Relaxed structures from a DFT study of Ga on N's site in GaN (P63mc)

They can include metastable forms, forms that only their symmetry keeps from distorting, and reference structures, such as a clean host or a free molecule. Many lattices were held, and may come from another functional. Learned potentials proposed many of the starting structures, and made any amorphous part.

A supercell with the defect (79 Ga and 77 N atoms), relaxed in HSE06:
156
Lattice="11.1438 -2.7574 5.1846 -1.592 -8.2721 10.3692 6.3679 -5.5148 -10.3692" pbc="T T T"
N 7.955 -6.438 -8.409
Ga 6.345 -7.363 -7.812
N 6.343 -7.367 -5.871
N 9.581 -7.373 -5.862
N 4.749 -4.611 -5.87
N 12.734 -7.34 -5.8
Ga 7.96 -6.492 -5.299
Ga 6.371 -9.184 -5.188
Ga 4.781 -6.43 -5.196
Ga 11.135 -6.429 -5.177
N 7.96 -6.551 -3.391
N 6.268 -3.619 -3.39
N 15.904 -9.198 -3.257
N 6.366 -9.196 -3.235
N 9.56 -9.215 -3.24
N 12.737 -9.19 -3.234
N 4.79 -6.423 -3.234
N 11.132 -6.431 -3.221
N 3.171 -3.673 -3.233
Ga 7.833 -4.669 -2.961
Ga 4.781 -10.1 -2.591
Ga 7.961 -10.108 -2.6
Ga 11.153 -10.123 -2.597
Ga 14.324 -10.115 -2.595
Ga 6.385 -7.353 -2.604
Ga 9.547 -7.373 -2.613
Ga 12.725 -7.355 -2.586
Ga 15.897 -7.364 -2.626
Ga 4.779 -4.576 -2.604
N 9.67 -7.514 -0.662
Ga 7.96 -4.592 -0.726
N 6.352 -12.865 -0.632
N 11.192 -10.164 -0.645
N 4.765 -10.113 -0.638
N 7.956 -10.11 -0.642
N 14.336 -10.111 -0.639
N 6.387 -7.379 -0.64
N 12.744 -7.354 -0.633
N 3.208 -7.333 -0.638
N 4.748 -4.556 -0.641
N 11.187 -4.588 -0.613
N 3.168 -1.824 -0.636
Ga 11.164 -11.978 -0.002
Ga 4.768 -11.943 0.014
Ga 7.936 -11.931 -0.001
Ga 14.332 -11.943 0.002
Ga 9.605 -9.296 0.003
Ga 3.183 -9.175 -0.006
Ga 6.356 -9.211 -0.006
Ga 12.747 -9.195 -0.002
Ga 4.812 -6.405 -0.001
Ga 11.15 -6.444 0.007
Ga 14.331 -6.437 -0.005
Ga 3.143 -3.67 -0.004
Ga 1.582 -0.912 0.013
Ga 8.103 -6.714 0.063
Ga 6.191 -3.412 0.063
N 9.545 -14.69 1.948
N 3.173 -9.181 1.942
N 6.37 -9.192 1.944
N 3.172 -3.683 1.947
N 11.146 -11.954 1.953
N 4.768 -11.946 1.96
N 7.953 -11.945 1.953
N 14.332 -11.94 1.959
N 9.565 -9.212 1.959
N 12.741 -9.198 1.955
N 7.97 -6.486 2.002
N 1.588 -6.436 1.956
N 4.783 -6.429 1.955
N 11.142 -6.437 1.966
N 6.327 -3.638 2.003
N 9.621 -3.636 2.137
Ga 7.961 -4.594 2.546
Ga 6.364 -12.866 2.581
Ga 9.55 -12.858 2.591
Ga 12.738 -12.859 2.595
Ga 4.768 -10.093 2.567
Ga 7.96 -10.106 2.589
Ga 11.157 -10.121 2.601
Ga 14.344 -10.1 2.593
Ga 6.358 -7.365 2.611
Ga 9.573 -7.379 2.629
Ga 12.738 -7.36 2.589
Ga 3.185 -7.347 2.586
Ga 1.583 -4.599 2.595
Ga 4.76 -4.597 2.61
Ga 3.193 -1.846 2.571
Ga 6.361 -1.803 2.628
Ga 11.192 -4.618 2.66
N 6.359 -12.873 4.534
N 9.555 -12.868 4.54
N 12.735 -12.853 4.549
N 1.616 -10.112 4.543
N 4.779 -10.076 4.505
N 7.962 -10.106 4.54
N 12.72 -7.359 4.542
N 3.185 -7.343 4.539
N 1.593 -4.591 4.545
N 7.948 -4.604 4.522
N 14.316 -15.606 4.591
N 11.149 -10.114 4.556
N 6.363 -7.36 4.559
N 9.552 -7.367 4.571
N 4.775 -4.603 4.556
N 11.149 -4.613 4.592
Ga 4.724 -11.919 5.069
Ga 7.964 -11.945 5.147
Ga 12.724 -14.687 5.204
Ga 11.141 -11.948 5.197
Ga 3.194 -9.178 5.177
Ga 6.372 -9.195 5.188
Ga 9.552 -9.203 5.201
Ga 12.746 -9.193 5.186
Ga 11.137 -6.453 5.203
Ga 1.6 -6.426 5.186
Ga 4.777 -6.439 5.192
Ga 7.955 -6.434 5.18
Ga 3.188 -3.684 5.183
Ga 6.368 -3.677 5.177
Ga 9.535 -3.682 5.162
N 12.718 -14.696 7.144
N 7.942 -11.963 7.104
N 11.126 -11.952 7.149
N 3.176 -9.171 7.125
N 6.372 -9.207 7.143
N 11.135 -6.451 7.143
N 1.586 -6.431 7.135
N 4.783 -6.447 7.14
N 7.956 -6.438 7.136
N 9.539 -9.21 7.153
Ga 9.523 -12.868 7.794
Ga 12.73 -12.861 7.777
Ga 1.603 -10.106 7.775
Ga 4.763 -10.105 7.753
Ga 7.948 -10.145 7.794
Ga 11.14 -10.114 7.783
Ga 0 -7.35 7.783
Ga 6.373 -7.366 7.781
Ga 9.541 -7.363 7.778
Ga 3.179 -7.343 7.773
N 11.155 -10.107 9.739
N 4.701 -9.929 9.703
N 6.392 -7.363 9.733
N 3.158 -7.291 9.726
N 9.558 -7.34 9.73
N 7.994 -10.094 9.757
Ga 11.194 -11.945 10.378
Ga 6.374 -9.195 10.378
Ga 9.579 -9.156 10.378
Ga 3.121 -9.099 10.368
Ga 8.169 -11.84 10.619
N 11.153 -11.946 12.333
N 6.371 -9.189 12.339
N 9.554 -9.181 12.335
Ga 7.967 -10.059 13.03
